Computed properties of SrPb2Br6 (R-3m)

This crystal was derived from CaPb2Br6 (R-3m; itself a constructed crystal) by replacing Ca by Sr.

How was it computed?
Structure relaxed by r2SCAN+rVV10 in our DFT code. Also run on that structure: the hybrid HSE06 (our DFT code) and the hybrid r2SCAN0 (our DFT code). Relaxed separately: rVV10 (our DFT code).

Computing times, on virtual CPUs of a shared AMD EPYC server
Method | k-points | One run
r2SCAN+rVV10 (our DFT code) | 6×6×6 | 70 s on 1 CPU
r2SCAN+rVV10 (VASP) | 6×6×6 | not given
rVV10 (our DFT code) | 6×6×6 | 42 s on 1 CPU
MS0 (VASP) | 6×6×6 | not given
r2SCAN (VASP) | 6×6×6 | not given
r2SCAN0 (our DFT code) | 4×4×4 | 49 s on 4 CPUs
HSE06 (our DFT code) | 4×4×4 | 64 s on 2 CPUs
One run is the wall time to compute the 9-atom cell from scratch, at fixed geometry with those k-points, plus any analysis of its bands, orbitals and charges, which differs between methods. Semilocal runs correct the energies, forces and stresses of HSE06 (our DFT code) for a coarse k-mesh, and a single run's time leaves them out.

Spin-orbit coupling is left out of the properties listed below, though the crystal holds Pb. The formation energy's elemental references include the Br2 molecule. r2SCAN0 is a global hybrid on r2SCAN. r2SCAN0 typically makes a semiconductor's gap 0.7 eV too wide. The HSE06 k-mesh is coarse, which can put its gap about 0.05 eV off.

Where are the atoms?
The crystal is trigonal, R-3m (No. 166, hexagonal axes), with a = 4.469 Å, c = 55.468 Å. Its sites are Sr 3a (0, 0, 0); Br 6c (0, 0, 0.0817), 6c (0, 0, 0.1929), 6c (0, 0, 0.3045); Pb 6c (0, 0, 0.4444). Sr has 6 Br at 3.03 Å; Pb has 6 Br at 3.05 Å.

What is known of its stability?
At 0 K, rVV10 finds no imaginary vibration at the zone centre.

What does the calculation predict?
Property | Method and value
Band gap (eV) | r2SCAN+rVV10 gives 2.84, HSE06 gives 3.33, rVV10 gives 2.26, r2SCAN0 gives 4.26
Formation energy (eV/atom) | r2SCAN+rVV10 gives −1.674, rVV10 gives −1.583
Volume per atom (Å³) | r2SCAN+rVV10 gives 35.53, rVV10 gives 35.68
Bulk modulus (GPa) | rVV10 gives 18
Harmonic-mean electron mass (m_e) | r2SCAN+rVV10 gives 0.471, HSE06 gives 0.468, rVV10 gives 0.426
Harmonic-mean hole mass (m_e) | r2SCAN+rVV10 gives 1.84, HSE06 gives 1.73, rVV10 gives 1.97
Shear modulus (GPa) | rVV10 gives 8
Highest TO phonon at Γ (cm⁻¹) | rVV10 gives 165

In r2SCAN+rVV10 the gap is indirect; the valence edge is mainly Br p; the conduction edge is mainly Pb p.